Relaxed surfaces of MgSnCu2Se4 (I-42m)

Miller indices refer to the conventional cell with roughly a = 5.8 Å, c = 11.3 Å. A slab's termination, or an adsorbate's site, needn't be the most stable one. Unless it was free, the lattice is the bulk crystal's, which may come from another functional.

A (001) slab (6 Cu, 3 Mg, 12 Se and 3 Sn atoms), relaxed in r2SCAN+rVV10:
24
Lattice="5.7733 0 0 0 5.7733 0 0 0 31.3775" pbc="T T F"
Se 4.169 1.325 8.4
Cu 0 2.887 8.35
Se 1.604 4.449 8.4
Mg 0 0 9.965
Sn 2.887 2.887 10
Se 1.439 1.448 11.569
Se 4.335 4.325 11.569
Cu 2.887 0 12.836
Cu 0 2.887 12.85
Se 4.33 1.441 14.124
Se 1.443 4.333 14.124
Sn 0 0 15.689
Mg 2.887 2.887 15.689
Se 1.443 1.441 17.254
Se 4.33 4.333 17.254
Cu 2.887 0 18.541
Cu 0 2.887 18.527
Se 4.335 1.448 19.808
Se 1.439 4.325 19.808
Mg 0 0 21.413
Sn 2.887 2.887 21.378
Se 1.604 1.325 22.977
Cu 0 2.887 23.027
Se 4.169 4.449 22.977

A (001) slab (6 Cu, 3 Mg, 12 Se and 3 Sn atoms), relaxed in r2SCAN+rVV10 with the first 12 atoms held:
24
Lattice="5.7733 0 0 0 5.7733 0 0 0 30.0996" pbc="T T F"
Se 1.443 1.443 11.568
Se 4.331 4.331 11.568
Cu 2.887 0 12.846
Cu 0 2.887 12.846
Se 4.329 1.444 14.124
Se 1.444 4.329 14.124
Mg 0 0 15.689
Sn 2.887 2.887 15.689
Se 1.444 1.444 17.254
Se 4.329 4.329 17.254
Cu 2.887 0 18.532
Cu 0 2.887 18.532
Cu 2.887 0 7.492
Cu 0 2.887 7.492
Se 4.135 1.638 8.223
Se 1.638 4.135 8.223
Sn 0 0 9.873
Mg 2.887 2.887 10.107
Se 4.344 1.429 19.777
Se 1.429 4.344 19.777
Sn 0 0 21.439
Mg 2.887 2.887 21.402
Se 1.428 1.428 22.9
Se 4.346 4.346 22.9
